Relaxed crystal structures

BaMg6Si2 (P4/mmm), relaxed in r2SCAN:
{"group": "P4/mmm", "cell": {"a": 4.565, "c": 10.118}, "sites": [["Ba", "1a", 0, 0, 0], ["Mg", "1b", 0, 0, 0.5], ["Mg", "1d", 0.5, 0.5, 0.5], ["Mg", "4i", 0, 0.5, 0.2802], ["Si", "2h", 0.5, 0.5, 0.1253]]}

BaMg6Si2 (C2/m), relaxed in r2SCAN:
{"group": "C2/m", "cell": {"a": 17.964, "b": 4.303, "c": 5.837, "beta": 99.46}, "sites": [["Ba", "2a", 0, 0, 0], ["Si", "4i", 0.1451, 0.5, 0.0647], ["Mg", "4i", 0.1985, 0, 0.343], ["Mg", "4i", 0.1983, 0, 0.8482], ["Mg", "4i", 0.0948, 0.5, 0.5494]]}

Mg2IrSi (P63/mmc), relaxed in LDA:
{"group": "P6_3/mmc", "cell": {"a": 4.134, "c": 8.673}, "sites": [["Mg", "4f", "1/3", "2/3", 0.5824], ["Ir", "2c", "1/3", "2/3", 0.25], ["Si", "2b", 0, 0, 0.25]]}
